Relaxed structures: Pm-3m SrMnO3(110) on Fm-3m CeO2(110)

1 cell of SrMnO3(110) on 2 of CeO2(110), with [1-10] along [001]; the film is strained by +1.2% and +1.2% in the plane and −0.4% along its normal. The learned potential PET-MAD placed the film on the substrate, for up to three pairs of terminations. DFT then relaxed up to 6 Å on each side of the interface, with the rest of the substrate held and the rest of the film rigid, and the same atoms of each slab alone.

The interface (20 Ce, 18 Mn, 94 O and 18 Sr atoms), relaxed in r2SCAN+rVV10:
150
Lattice="0 5.4222 0 -7.6681 0 0 0 0 56" pbc="T T F"
O -3.834 1.415 6.604
O 0 1.415 6.604
O -3.843 3.987 6.608
O -0.008 3.987 6.608
Ce -5.75 2.706 6.732
Ce -1.916 2.706 6.732
Ce -3.833 5.419 8.368
Ce 0.001 5.419 8.368
O -5.748 1.36 8.479
O -1.915 1.36 8.479
O -5.751 4.057 8.479
O -1.917 4.057 8.479
O -3.833 1.354 10.395
O 0.001 1.354 10.395
Ce -5.751 2.711 10.439
Ce -1.917 2.711 10.439
O -3.835 4.06 10.394
O -0.001 4.06 10.394
Ce -3.834 0 12.303
Ce 0 0 12.303
O -5.751 1.355 12.303
O -1.917 1.355 12.303
O -5.751 4.067 12.303
O -1.917 4.067 12.303
O -3.834 1.355 14.22
O 0 1.355 14.22
Ce -5.751 2.711 14.22
Ce -1.917 2.711 14.22
O -3.834 4.067 14.22
O 0 4.067 14.22
Ce -3.834 0 16.138
Ce 0 0 16.138
O -5.751 1.355 16.138
O -1.917 1.355 16.138
O -5.751 4.067 16.138
O -1.917 4.067 16.138
O -3.834 1.355 18.055
O 0 1.355 18.055
Ce -5.751 2.711 18.055
Ce -1.917 2.711 18.055
O -3.834 4.067 18.055
O 0 4.067 18.055
Ce -3.834 5.41 19.948
Ce 0 5.41 19.949
O -5.751 1.342 19.979
O -1.917 1.342 19.98
O -5.751 4.057 19.968
O -1.917 4.057 19.967
O -3.835 1.334 21.908
O 0.001 1.334 21.908
O -3.833 4.038 21.861
O -0.001 4.038 21.861
Ce -5.751 2.693 21.954
Ce -1.917 2.693 21.955
O -5.751 4.088 23.712
O -1.917 4.088 23.716
Ce -7.667 5.372 23.681
Ce -3.835 5.373 23.681
O -5.751 1.34 23.971
O -1.917 1.341 23.969
O -7.665 4.415 25.788
O -3.838 4.415 25.788
Sr -5.751 2.952 26.184
Sr -1.917 2.955 26.169
O -5.752 0.374 26.978
O -1.918 0.362 26.969
Mn -3.833 0.204 27.098
Mn 0 0.204 27.098
O -3.828 1.928 27.897
O -0.007 1.928 27.897
O -3.835 4.569 28.466
O 0 4.568 28.466
O -5.751 2.969 29.527
Mn -3.834 2.97 29.464
O -1.917 2.976 29.538
Mn -0.002 2.97 29.463
Sr -5.751 0.279 29.601
Sr -1.917 0.281 29.599
O -3.834 1.546 30.733
O 0 1.546 30.733
O -7.665 4.254 30.926
O -3.837 4.254 30.926
O -5.751 0.243 32.163
Mn -3.835 0.244 32.166
O -1.917 0.243 32.163
Mn -0.001 0.244 32.166
Sr -5.752 2.956 32.165
Sr -1.918 2.956 32.165
O -3.834 1.6 33.497
O 0 1.6 33.497
O -3.834 4.309 33.498
O 0 4.309 33.498
Sr -5.752 0.245 34.834
Sr -1.918 0.245 34.834
O -5.751 2.954 34.832
Mn -3.835 2.955 34.834
O -1.917 2.954 34.832
Mn -0.001 2.955 34.834
O -3.834 1.598 36.166
O 0 1.598 36.166
O -3.834 4.311 36.166
O 0 4.311 36.166
O -5.751 0.243 37.5
Mn -3.835 0.244 37.503
O -1.917 0.243 37.5
Mn -0.001 0.244 37.503
Sr -5.752 2.956 37.502
Sr -1.918 2.956 37.502
O -3.834 1.6 38.834
O 0 1.6 38.834
O -3.834 4.309 38.835
O 0 4.309 38.835
Sr -5.752 0.245 40.17
Sr -1.918 0.245 40.17
O -5.751 2.954 40.168
Mn -3.835 2.955 40.171
O -1.917 2.954 40.168
Mn -0.001 2.955 40.171
O -3.834 1.598 41.503
O 0 1.598 41.503
O -3.834 4.311 41.502
O 0 4.311 41.502
O -5.751 0.243 42.836
Mn -3.835 0.244 42.839
O -1.917 0.243 42.836
Mn -0.001 0.244 42.839
Sr -5.752 2.956 42.838
Sr -1.918 2.956 42.838
O -3.835 4.26 44.102
O 0 4.259 44.103
O -3.833 1.558 44.255
O 0 1.559 44.254
Sr -5.752 0.298 45.485
Sr -1.917 0.298 45.485
O -5.75 2.965 45.529
Mn -3.834 2.986 45.531
O -1.917 2.965 45.529
Mn -0.001 2.985 45.532
O -7.667 4.471 46.651
O -3.834 4.472 46.653
O -3.835 1.808 47.093
O -0.003 1.808 47.089
Mn -3.834 0.181 48.088
Mn 0.001 0.179 48.088
O -5.753 0.489 48.135
O -1.916 0.489 48.134
Sr -5.752 3.111 48.372
Sr -1.917 3.112 48.373
O -3.837 4.382 49.328
O -0.001 4.381 49.327

The strained slab of Pm-3m SrMnO3(110) alone (18 Mn, 54 O and 18 Sr atoms), relaxed in r2SCAN+rVV10:
90
Lattice="0 5.4222 0 -7.6681 0 0 0 0 38.4" pbc="T T F"
O -3.836 4.08 7.468
O -0.001 4.08 7.47
O -5.752 0.239 8.533
O -1.919 0.237 8.532
Sr -5.751 2.868 8.539
Sr -1.919 2.869 8.537
Mn -3.836 5.357 8.591
Mn -0.001 5.358 8.59
O -3.834 1.686 9.754
O -0.002 1.688 9.752
O -3.836 4.39 10.066
O -0.001 4.394 10.066
Sr -5.753 0.196 11.235
Sr -1.917 0.197 11.234
Mn -3.835 2.846 11.2
Mn -0.001 2.845 11.198
O -5.752 2.887 11.19
O -1.918 2.889 11.19
O -3.835 1.482 12.48
O -0.001 1.484 12.482
O -3.836 4.195 12.596
O 0 4.199 12.596
O -5.752 0.15 13.863
O -1.918 0.15 13.863
Mn -3.836 0.151 13.866
Mn -0.002 0.151 13.866
Sr -5.753 2.863 13.865
Sr -1.919 2.863 13.865
O -3.835 1.506 15.197
O -0.001 1.506 15.197
O -3.835 4.216 15.198
O -0.001 4.216 15.198
Sr -5.753 0.151 16.533
Sr -1.919 0.151 16.533
O -5.752 2.861 16.531
Mn -3.836 2.862 16.534
O -1.918 2.861 16.531
Mn -0.002 2.862 16.534
O -3.835 1.505 17.866
O -0.001 1.505 17.866
O -3.835 4.218 17.865
O -0.001 4.218 17.865
O -5.752 0.15 19.199
O -1.918 0.15 19.199
Mn -3.836 0.151 19.202
Mn -0.002 0.151 19.202
Sr -5.753 2.863 19.201
Sr -1.919 2.863 19.201
O -3.835 1.506 20.533
O -0.001 1.506 20.533
O -3.835 4.216 20.534
O -0.001 4.216 20.534
Sr -5.753 0.151 21.869
Sr -1.919 0.151 21.869
O -5.752 2.861 21.868
Mn -3.836 2.862 21.87
O -1.918 2.861 21.868
Mn -0.002 2.862 21.87
O -3.835 1.505 23.202
O -0.001 1.505 23.202
O -3.835 4.218 23.201
O -0.001 4.218 23.201
O -5.752 0.15 24.536
O -1.918 0.15 24.536
Mn -3.836 0.151 24.539
Mn -0.002 0.151 24.539
Sr -5.753 2.863 24.538
Sr -1.919 2.863 24.538
O -3.836 4.166 25.802
O -0.001 4.166 25.802
O -3.834 1.465 25.954
O -0.001 1.465 25.954
Sr -5.753 0.204 27.184
Sr -1.918 0.204 27.184
O -5.751 2.871 27.228
Mn -3.835 2.892 27.231
O -1.918 2.872 27.228
Mn -0.002 2.892 27.231
O -3.835 4.378 28.352
O 0 4.378 28.35
O -3.836 1.714 28.793
O -0.004 1.715 28.789
Mn -3.834 0.087 29.788
Mn 0 0.086 29.788
O -5.753 0.396 29.834
O -1.917 0.395 29.834
Sr -5.753 3.018 30.071
Sr -1.918 3.018 30.072
O -3.838 4.289 31.027
O -0.002 4.287 31.026
